Relaxed point defects in GaGeS (R-3m)

Each is one defect in a periodic cell, named by the atoms that it adds and removes. Nearby atoms may have rearranged, and its site needn't be the most stable one. Unless it was free, the lattice is the bulk crystal's, which may come from another functional.

S in place of one Ge atom (Ga16Ge15S17, charge +1, atomic moments summing to 0.7 μB), loosely relaxed in r2SCAN+rVV10:
48
Lattice="1.8826 -9.7825 0 -9.4132 -3.2608 0 0 -4.3478 -10.8158" pbc="T T T"
Ge -5.699 -16.313 -10.374
Ge -3.814 -13.029 -10.373
Ge -7.513 -13.069 -10.319
Ge 0.002 -13.098 -10.343
Ge -5.616 -9.781 -10.343
Ge -3.775 -6.532 -10.34
Ge 0.005 -6.525 -10.284
Ge -1.921 -9.834 -10.25
Ga -7.559 -13.072 -7.879
Ga -3.794 -13.065 -7.941
Ga -0.022 -13.099 -7.913
Ga -5.65 -9.818 -7.913
Ga -7.552 -6.569 -7.943
Ga -3.789 -6.552 -7.915
Ga -1.896 -9.819 -7.816
Ga -0.016 -6.59 -7.841
S -5.668 -14.171 -6.984
S -5.664 -7.649 -6.962
S -3.797 -4.378 -6.96
S -7.527 -10.915 -6.927
S -3.787 -10.915 -6.918
S 0 -10.925 -6.929
S -1.908 -7.644 -6.909
S -0.012 -4.398 -6.948
S -7.396 -6.425 -4.015
S -7.505 -13.039 -3.868
S -5.634 -9.76 -3.866
S 0.011 -6.578 -3.95
S -3.727 -6.499 -3.87
S -1.909 -3.217 -3.923
S -3.744 -13.012 -3.849
S -1.87 -9.76 -3.843
Ga -5.631 -7.566 -2.959
Ga 0.094 -4.318 -3.048
Ga -7.527 -10.856 -2.946
Ga 0.022 -10.868 -2.925
Ga -3.75 -10.847 -2.884
Ga -1.846 -7.584 -2.915
Ga -7.493 -4.346 -2.932
Ga -3.732 -4.324 -2.923
Ge -7.589 -10.868 -0.516
Ge -3.783 -10.879 -0.458
Ge -5.695 -7.573 -0.526
Ge -1.868 -7.631 -0.48
Ge -7.52 -4.386 -0.494
Ge -3.729 -4.34 -0.488
Ge -1.886 -1.144 -0.493
S -0.035 -4.378 -0.276

S in place of one Ge atom (Ga16Ge15S17, charge -1, atomic moments summing to 0.6 μB), loosely relaxed in r2SCAN+rVV10:
48
Lattice="1.8826 -9.7825 0 -9.4132 -3.2608 0 0 -4.3478 -10.8158" pbc="T T T"
Ge -3.767 -6.516 -10.358
Ge -5.743 -16.317 -10.341
Ge 0.026 -13.111 -10.333
Ge -3.804 -12.957 -10.348
Ge -7.828 -12.861 -10.299
Ge -5.582 -9.772 -10.333
Ge -1.584 -9.567 -10.27
Ge -0.031 -6.917 -10.3
Ga -7.465 -13.098 -7.899
Ga -3.769 -13.068 -7.913
Ga 0.012 -13.042 -7.9
Ga -5.641 -9.852 -7.907
Ga -1.909 -9.814 -7.854
Ga -3.741 -6.57 -7.934
Ga 0.005 -6.589 -7.859
Ga -7.523 -6.539 -7.905
S -5.633 -7.653 -6.984
S -3.757 -4.387 -6.98
S -5.565 -14.193 -6.89
S -7.483 -10.91 -6.886
S -3.804 -10.948 -6.873
S 0.011 -10.901 -6.909
S -1.913 -7.634 -6.872
S 0.015 -4.338 -6.883
S -0.006 -6.646 -4.072
S -7.382 -6.405 -4.069
S -2.033 -3.146 -4.101
S -7.52 -13.016 -3.791
S -5.643 -9.757 -3.799
S -3.76 -6.49 -3.789
S -3.782 -13.023 -3.739
S -1.882 -9.732 -3.742
Ga 0.001 -4.31 -3.615
Ga 0.021 -10.89 -2.86
Ga -5.69 -7.569 -2.851
Ga -7.562 -10.806 -2.848
Ga -3.763 -10.843 -2.806
Ga -1.847 -7.526 -2.817
Ga -7.548 -4.376 -2.817
Ga -3.703 -4.308 -2.848
S -0.042 -4.324 -1.433
Ge -3.796 -10.85 -0.391
Ge -7.598 -10.745 -0.406
Ge -5.781 -7.606 -0.417
Ge -1.803 -7.479 -0.36
Ge -7.602 -4.476 -0.363
Ge -3.628 -4.366 -0.412
Ge -1.791 -1.197 -0.423

S in place of one Ge atom (Ga16Ge15S17, charge -3, atomic moments summing to 0.6 μB), loosely relaxed in r2SCAN+rVV10:
48
Lattice="1.8826 -9.7825 0 -9.4132 -3.2608 0 0 -4.3478 -10.8158" pbc="T T T"
Ge -3.809 -12.996 -10.359
Ge -0.002 -7.053 -10.366
Ge -3.73 -6.565 -10.352
Ge -5.753 -16.344 -10.311
Ge 0.042 -13.142 -10.314
Ge -7.992 -12.795 -10.327
Ge -5.591 -9.795 -10.345
Ge -1.47 -9.593 -10.347
Ga -7.412 -13.103 -7.97
Ga -3.771 -13.069 -7.916
Ga 0.03 -13.04 -7.861
Ga -5.644 -9.875 -7.915
Ga -1.874 -9.812 -7.916
Ga -3.712 -6.594 -7.931
Ga -7.526 -6.547 -7.85
Ga 0.018 -6.544 -7.913
S -5.617 -7.671 -6.972
S -3.761 -4.4 -6.981
S -7.463 -10.913 -6.87
S -3.779 -10.94 -6.886
S 0.03 -10.902 -6.9
S -1.906 -7.645 -6.854
S -5.542 -14.2 -6.848
S 0.019 -4.314 -6.717
S -2.225 -3.044 -4.176
S 0.026 -6.768 -4.059
S -7.25 -6.368 -4.047
Ga -0.019 -4.281 -3.853
S -7.524 -13.076 -3.769
S -5.653 -9.763 -3.769
S -3.714 -6.492 -3.756
S -3.814 -13.012 -3.725
S -1.939 -9.723 -3.72
Ga -7.558 -10.868 -2.808
Ga -3.784 -10.854 -2.778
Ga -0.034 -10.917 -2.848
Ga -5.639 -7.56 -2.801
Ga -1.805 -7.527 -2.791
Ga -7.537 -4.397 -2.789
Ga -3.69 -4.276 -2.827
S -0.356 -4.228 -1.651
Ge -3.782 -10.906 -0.353
Ge -7.589 -10.718 -0.358
Ge -5.826 -7.664 -0.372
Ge -7.622 -4.489 -0.35
Ge -3.605 -4.43 -0.397
Ge -1.753 -1.222 -0.411
Ge -1.808 -7.52 -0.341

S in place of one Ge atom (Ga16Ge15S17, charge -5, atomic moments summing to 0.6 μB), relaxed in r2SCAN+rVV10:
48
Lattice="1.8826 -9.7825 0 -9.4132 -3.2608 0 0 -4.3478 -10.8158" pbc="T T T"
Ge 0.011 -13.103 -10.377
Ge -8.013 -12.777 -10.413
Ge -1.487 -9.584 -10.417
Ge -5.733 -16.321 -10.315
Ge -3.812 -12.996 -10.302
Ge -5.591 -9.793 -10.313
Ge -0.013 -7.084 -10.346
Ge -3.743 -6.54 -10.349
Ga -7.392 -13.068 -8.022
Ga 0.038 -12.951 -7.956
Ga -1.917 -9.774 -7.973
Ga 0.009 -6.459 -7.971
Ga -3.773 -13.069 -7.868
Ga -5.635 -9.881 -7.891
Ga -3.731 -6.561 -7.934
Ga -7.498 -6.464 -7.898
S -5.628 -7.653 -6.983
S -3.716 -4.361 -6.997
S -7.476 -10.863 -6.882
S 0.001 -10.845 -6.949
S -1.927 -7.596 -6.888
S 0.022 -4.157 -6.896
S -5.498 -14.194 -6.787
S -3.816 -10.963 -6.825
S 0.036 -7.153 -4.076
S -2.342 -2.973 -4.095
Ga 0.018 -4.442 -3.997
S -7.09 -6.296 -3.931
S -7.488 -13.195 -3.708
S -3.857 -12.982 -3.662
S -5.664 -9.754 -3.708
S -1.995 -9.732 -3.695
S -3.639 -6.456 -3.748
Ga -7.578 -10.974 -2.797
Ga -0.095 -10.912 -2.811
Ga -3.792 -10.839 -2.761
Ga -5.558 -7.514 -2.768
Ga -1.776 -7.539 -2.757
Ga -3.721 -4.244 -2.806
Ga -7.496 -4.426 -2.692
S -0.287 -4.613 -1.713
Ge -3.796 -10.874 -0.35
Ge -7.575 -10.721 -0.382
Ge -5.802 -7.657 -0.358
Ge -1.868 -7.518 -0.354
Ge -3.639 -4.407 -0.386
Ge -1.752 -1.205 -0.388
Ge -7.64 -4.476 -0.276
